Relaxed crystal structures

K2LiVF6 (Fm-3m), relaxed in r2SCAN+U:
{"group": "Fm-3m", "cell": {"a": 7.989}, "sites": [["K", "8c", 0.25, 0.25, 0.25], ["Li", "4a", 0, 0, 0], ["V", "4b", 0.5, 0.5, 0.5], ["F", "24e", 0.2566, 0, 0]]}

Na3VF6 (C2/m), relaxed in r2SCAN+U:
{"group": "C2/m", "cell": {"a": 9.673, "b": 5.718, "c": 5.572, "beta": 124.39}, "sites": [["Na", "2a", 0, 0, 0], ["Na", "4i", 0.2462, 0, 0.7113], ["V", "2d", 0, 0.5, 0.5], ["F", "4i", 0.2777, 0, 0.1447], ["F", "8j", 0.0721, 0.2623, 0.3424]]}

Na3GaF6 (C2/m), relaxed in r2SCAN+U:
{"group": "C2/m", "cell": {"a": 9.57, "b": 5.646, "c": 5.529, "beta": 124.19}, "sites": [["Na", "2a", 0, 0, 0], ["Na", "4i", 0.2469, 0, 0.7158], ["Ga", "2d", 0, 0.5, 0.5], ["F", "4i", 0.279, 0, 0.1516], ["F", "8j", 0.0687, 0.2652, 0.3436]]}

Na2LiVF6 (C2/m), relaxed in r2SCAN+U:
{"group": "C2/m", "cell": {"a": 9.338, "b": 5.448, "c": 5.409, "beta": 124.9}, "sites": [["Na", "4i", 0.2493, 0, 0.7707], ["Li", "2a", 0, 0, 0], ["V", "2d", 0, 0.5, 0.5], ["F", "4i", 0.2582, 0, 0.3638], ["F", "8j", 0.0565, 0.2527, 0.8015]]}

K2BeVF6 (Fm-3m), relaxed in r2SCAN+U:
{"group": "Fm-3m", "cell": {"a": 7.767}, "sites": [["K", "8c", 0.25, 0.25, 0.25], ["Be", "4a", 0, 0, 0], ["V", "4b", 0.5, 0.5, 0.5], ["F", "24e", 0.2304, 0, 0]]}

Na2BeVF6 (Fm-3m), relaxed in r2SCAN+U:
{"group": "Fm-3m", "cell": {"a": 7.568}, "sites": [["Na", "8c", 0.25, 0.25, 0.25], ["Be", "4a", 0, 0, 0], ["V", "4b", 0.5, 0.5, 0.5], ["F", "24e", 0.2304, 0, 0]]}

Li3VF6 (C2/m), relaxed in r2SCAN+U:
{"group": "C2/m", "cell": {"a": 9.127, "b": 5.347, "c": 4.848, "beta": 119.05}, "sites": [["Li", "2a", 0, 0, 0], ["Li", "4i", 0.249, 0, 0.8272], ["V", "2d", 0, 0.5, 0.5], ["F", "4i", 0.2855, 0, 0.4835], ["F", "8j", 0.0884, 0.249, 0.8351]]}
